Relaxed structures: Al0.0625Ga0.9375As0.5Sb0.5/In0.75Al0.25As on InP(001)

Each layer is strained to the substrate's lattice, and an alloy is one quasirandom cell.

A superlattice of the two layers (Al7As34Ga22In19Sb14), relaxed in r2SCAN:
96
Lattice="8.3226 0 0 0 8.3226 0 0 0 35.8493" pbc="T T T"
Al 8.232 0.017 0.724
Ga 8.321 4.126 0.717
Ga 4.162 4.17 0.683
Ga 4.222 8.318 0.75
Sb 2.078 0.018 2.243
As 6.23 0.024 2.171
Sb 6.226 4.153 2.248
Sb 2.098 4.139 2.256
Ga 6.241 6.378 3.629
Ga 6.17 1.962 3.705
Ga 2.185 2.072 3.842
Ga 2.079 6.243 3.765
As 4.217 2.034 5.216
Sb 4.203 6.269 5.242
Sb 8.297 2.047 5.25
Sb 8.279 6.281 5.255
Ga 4.274 4.043 6.635
Ga 4.173 0.1 6.741
Ga 8.196 4.16 6.756
Ga 0 0.008 6.859
Sb 2.11 4.14 8.138
As 2.12 0.04 8.15
As 6.211 0.03 8.151
As 6.196 4.129 8.158
Ga 6.228 2.07 9.55
Ga 6.147 6.249 9.463
Ga 2.086 1.984 9.639
Ga 2.192 6.358 9.552
As 8.286 2.029 10.945
As 4.189 2.051 10.949
As 4.201 6.287 10.95
Sb 8.299 6.277 10.973
Ga 4.166 4.165 12.236
Ga 0 4.035 12.335
Ga 4.264 0.015 12.367
Al 8.194 0.127 12.495
Sb 2.117 4.121 13.836
Sb 6.211 4.139 13.837
Sb 2.127 0.049 13.882
As 6.182 0.063 13.913
Ga 2.091 6.232 15.344
Ga 6.226 6.333 15.267
Ga 6.116 2.034 15.41
Ga 2.234 2.101 15.484
Sb 8.32 2.068 16.837
Sb 8.3 6.263 16.83
As 4.192 2.162 16.947
Sb 4.181 6.159 16.872
In 4.157 0.058 18.49
Al 4.181 4.079 18.487
In 0.012 0.004 18.637
In 8.303 4.162 18.604
As 6.098 4.144 20.006
As 2.221 4.156 19.979
As 6.194 0.004 20.096
As 2.136 8.317 20.119
In 2.153 2.111 21.615
In 6.172 2.096 21.622
In 2.176 6.203 21.637
In 6.157 6.216 21.604
As 0.001 2.093 23.06
As 8.309 6.226 23.066
As 4.162 2.083 23.289
As 4.189 6.234 23.327
Al 4.178 0.016 24.64
In 8.295 0.008 24.617
Al 4.181 4.141 24.64
In 8.292 4.151 24.625
As 2.175 4.16 26.011
As 2.182 8.32 26.034
As 6.127 0.098 26.131
As 6.135 4.059 26.11
In 2.136 2.093 27.583
Al 6.183 2.096 27.581
In 2.142 6.226 27.58
In 6.182 6.226 27.58
As 8.222 2.086 28.944
As 0.002 6.239 29.042
As 4.262 2.18 29.124
As 4.16 6.139 29.218
In 8.3 0.029 30.547
In 4.18 0.019 30.612
Al 4.17 4.139 30.618
In 8.314 4.135 30.567
As 2.166 4.139 32.047
As 6.154 4.161 32.046
As 2.058 0.013 32.106
As 6.263 8.317 32.15
In 6.224 2.108 33.644
In 2.078 6.233 33.641
In 2.096 2.083 33.664
In 6.249 6.207 33.66
As 4.172 2.069 35.241
As 8.309 2.079 35.209
As 4.165 6.257 35.219
As -0.001 6.227 35.251
